Relaxed structures: P63/mmc Lu(0001) on Fd-3m Ge(111)

4 cells of Lu(0001) on 3 of Ge(111), with [2-1-10] along [1-21]; the film is strained by −1.0% and −1.0% in the plane and +0.7% along its normal. The learned potential PET-MAD placed the film on the substrate, for up to three pairs of terminations. DFT then relaxed up to 6 Å on each side of the interface, with the rest of the substrate held and the rest of the film rigid, and the same atoms of each slab alone.

The interface (Ge42H3Lu20), relaxed in r2SCAN+rVV10:
65
Lattice="0 6.9296 0 -6.0012 -3.4648 0 0 0 50.4" pbc="T T F"
H -5.991 1.156 7.624
H -1.99 1.156 7.624
H -3.99 4.621 7.624
Ge -5.992 1.157 9.166
Ge -1.992 1.157 9.166
Ge -3.992 4.622 9.166
Ge -5.993 -1.153 9.945
Ge -3.993 2.312 9.945
Ge -1.992 5.776 9.945
Ge -5.994 -1.154 12.39
Ge -3.993 2.311 12.39
Ge -1.993 5.775 12.39
Ge -3.994 0.001 13.212
Ge -5.994 3.465 13.212
Ge -1.993 3.465 13.212
Ge -4.001 0 15.661
Ge 0 0 15.661
Ge -2 3.465 15.661
Ge -4.001 -2.31 16.478
Ge -2 1.155 16.478
Ge 0 4.62 16.478
Ge -4.001 -2.31 18.928
Ge -2 1.155 18.928
Ge 0 4.62 18.928
Ge -2 -1.155 19.745
Ge -4.001 2.31 19.745
Ge 0 2.31 19.745
Ge -2 -1.155 22.195
Ge -4.001 2.31 22.195
Ge 0 2.31 22.195
Ge -4.001 0 23.011
Ge 0 0 23.011
Ge -2 3.465 23.011
Ge -4.009 0.03 25.464
Ge -1.973 3.455 25.464
Ge -0.024 6.909 25.464
Ge -4.002 -2.31 26.149
Ge -2.002 1.155 26.302
Ge -0.001 4.619 26.359
Ge -4.007 -2.308 28.56
Ge -2.007 1.156 28.78
Ge -0.006 4.622 28.878
Ge -5.913 -1.25 29.657
Ge -2.138 -1.188 29.657
Ge -3.969 2.443 29.657
Lu -4.004 -2.305 31.774
Lu -0.965 -0.535 32.109
Lu -3.99 1.109 32.114
Lu -1.051 2.907 32.113
Lu -5.022 -0.599 34.723
Lu -4.98 2.884 34.723
Lu -2.014 4.647 34.723
Lu -2.006 1.156 34.759
Lu -4.006 -2.305 37.453
Lu -1.005 -0.573 37.453
Lu -4.006 1.16 37.453
Lu -1.005 2.892 37.453
Lu -5.005 -0.575 40.184
Lu -2.005 1.157 40.184
Lu -5.005 2.89 40.184
Lu -2.005 4.622 40.184
Lu -4.014 -2.315 42.832
Lu -1.014 -0.583 42.832
Lu -4.014 1.15 42.832
Lu -1.014 2.882 42.832

The strained slab of P63/mmc Lu(0001) alone (Lu20), relaxed in r2SCAN+rVV10:
20
Lattice="0 6.9296 0 -6.0012 -3.4648 0 0 0 24" pbc="T T F"
Lu -4.009 -2.306 6.517
Lu -1.008 -0.574 6.517
Lu -4.009 1.159 6.517
Lu -1.008 2.891 6.517
Lu -5.009 -0.575 9.243
Lu -2.009 1.157 9.243
Lu -5.009 2.89 9.243
Lu -2.009 4.622 9.243
Lu -4.007 -2.302 12
Lu -1.006 -0.57 12
Lu -4.007 1.163 12
Lu -1.006 2.895 12
Lu -5.007 -0.573 14.731
Lu -2.006 1.16 14.731
Lu -5.007 2.892 14.731
Lu -2.006 4.625 14.731
Lu -4.016 -2.312 17.379
Lu -1.015 -0.58 17.379
Lu -4.016 1.152 17.379
Lu -1.015 2.885 17.379
